Relaxed surfaces of Ag2HgSiSe4 (I-42m)

Miller indices refer to the conventional cell with roughly a = 5.8 Å, c = 12.0 Å. A slab's termination, or an adsorbate's site, needn't be the most stable one. Unless it was free, the lattice is the bulk crystal's, which may come from another functional.

A (001) slab (6 Ag, 3 Hg, 12 Se and 3 Si atoms), relaxed in r2SCAN+rVV10:
24
Lattice="5.8232 0 0 0 5.8232 0 0 0 32.3838" pbc="T T F"
Ag 0 2.912 8.487
Se 3.899 1.424 8.756
Se 1.924 4.399 8.756
Hg 0 0 10.1
Si 2.912 2.912 10.217
Se 1.539 1.702 11.6
Se 4.284 4.121 11.6
Ag 2.912 0 13.008
Ag 0 2.912 13.381
Se 4.486 1.224 14.793
Se 1.337 4.599 14.793
Si 0 0 16.192
Hg 2.912 2.912 16.192
Se 1.337 1.224 17.591
Se 4.486 4.599 17.591
Ag 0 2.912 19.003
Ag 2.912 0 19.376
Se 4.284 1.702 20.783
Se 1.539 4.121 20.783
Si 2.912 2.912 22.166
Hg 0 0 22.284
Se 1.924 1.424 23.628
Se 3.899 4.399 23.628
Ag 0 2.912 23.897

A (001) slab (6 Ag, 3 Hg, 12 Se and 3 Si atoms), relaxed in r2SCAN+rVV10 with the first 12 atoms held:
24
Lattice="5.8232 0 0 0 5.8232 0 0 0 30.7834" pbc="T T F"
Se 1.281 1.281 11.594
Se 4.542 4.542 11.594
Ag 2.912 0 13.195
Ag 0 2.912 13.195
Se 4.193 1.63 14.795
Se 1.63 4.193 14.795
Hg 0 0 16.192
Si 2.912 2.912 16.192
Se 1.63 1.63 17.589
Se 4.193 4.193 17.589
Ag 2.912 0 19.189
Ag 0 2.912 19.189
Ag 2.912 0 7.341
Ag 0 2.912 7.341
Se 4.543 1.28 8.761
Se 1.28 4.543 8.761
Si 0 0 10.222
Hg 2.912 2.912 10.234
Se 4.5 1.323 20.732
Se 1.323 4.5 20.732
Si 0 0 22.078
Hg 2.912 2.912 22.492
Se 1.223 1.223 23.538
Se 4.601 4.601 23.538

A (101) slab (12 Ag, 6 Hg, 24 Se and 6 Si atoms), relaxed in r2SCAN+rVV10 with the first 22 atoms held:
48
Lattice="7.2726 0 0 -2.6099 10.6723 0 0 0 30.1141" pbc="T T F"
Se 0.125 1.724 11.582
Se 2.457 7.06 11.582
Hg 4.941 1.019 12.438
Hg 0 6.355 12.438
Se 3.79 3.301 13.294
Se -1.151 8.637 13.294
Ag 1.305 2.607 13.748
Ag 3.636 7.943 13.748
Se -0.154 4.643 14.515
Se 2.177 9.979 14.515
Si 4.941 4.196 15.057
Si 0 9.532 15.057
Se 1.458 0.761 15.599
Se 3.79 6.097 15.599
Ag 6.246 0.448 16.367
Ag 1.305 5.785 16.367
Se 5.067 2.743 16.82
Se 0.125 8.079 16.82
Hg 2.61 2.037 17.676
Hg 4.941 7.373 17.676
Se 1.458 4.319 18.532
Se 3.79 9.655 18.532
Se 1.375 7.894 7.81
Se 5.974 2.545 8.034
Hg 6.73 0.231 8.411
Se 1.906 3.839 8.945
Ag -0.424 6.739 9.034
Se 4.589 8.62 9.225
Ag 3.656 2.029 9.282
Si 2.288 8.43 9.739
Si -0.052 3.259 9.869
Se 1.199 10.377 10.439
Se 5.892 5.015 10.554
Ag 3.234 4.557 11.025
Ag -1.375 10.042 11.036
Ag 6.289 3.366 19.084
Ag 1.342 8.768 19.085
Se 4.774 5.541 19.618
Se 2.543 0.267 19.678
Si 0.328 0.032 20.237
Si 2.632 4.985 20.374
Ag 4.105 2.021 20.884
Se 1.282 6.866 20.935
Se 6.639 1.836 21.116
Ag -1.346 7.247 21.058
Hg 3.145 8.238 21.772
Se 2.761 3.794 22.177
Se -2.005 9.427 22.212

A (105) slab (10 Ag, 5 Hg, 20 Se and 5 Si atoms), relaxed in r2SCAN+rVV10 with the first 17 atoms held:
40
Lattice="5.8232 0 0 -2.9116 15.7439 0 0 0 26.8442" pbc="T T F"
Hg 0 15.334 11.08
Se 1.63 10.925 11.385
Ag 0 6.116 11.634
Se 1.281 1.63 11.751
Si 2.912 12.642 12.189
Se 4.193 7.91 12.626
Ag 2.912 3.424 12.743
Se 1.63 14.359 12.993
Hg 0 9.95 13.297
Se 1.63 5.54 13.602
Ag 0 0.731 13.852
Se -1.63 11.989 13.968
Si 2.912 7.257 14.406
Se 4.193 2.526 14.844
Ag 0 13.783 14.96
Se 1.63 8.974 15.21
Hg 0 4.565 15.515
Se 0.865 3.136 8.092
Ag 2.822 1.704 8.328
Se 4.672 0.333 9.158
Se 0.997 6.965 9.275
Hg 2.539 5.032 9.603
Si -0.055 2.201 9.925
Ag -0.08 12.263 10.332
Se -2.084 13.585 10.269
Se 4.54 3.94 10.845
Ag 2.26 8.229 10.987
Se 1.59 0.157 15.79
Se 4.021 6.492 16.24
Ag 3.221 10.839 16.215
Si 2.859 1.891 16.6
Ag -0.519 8.673 16.616
Se 1.369 12.729 16.932
Se 1.866 3.801 17.392
Hg 2.737 15.085 17.725
Ag -0.068 2.544 18.218
Si -0.462 12.378 18.151
Se -1.259 10.341 18.403
Se 3.819 1.062 18.537
Se -1.345 13.92 19.405
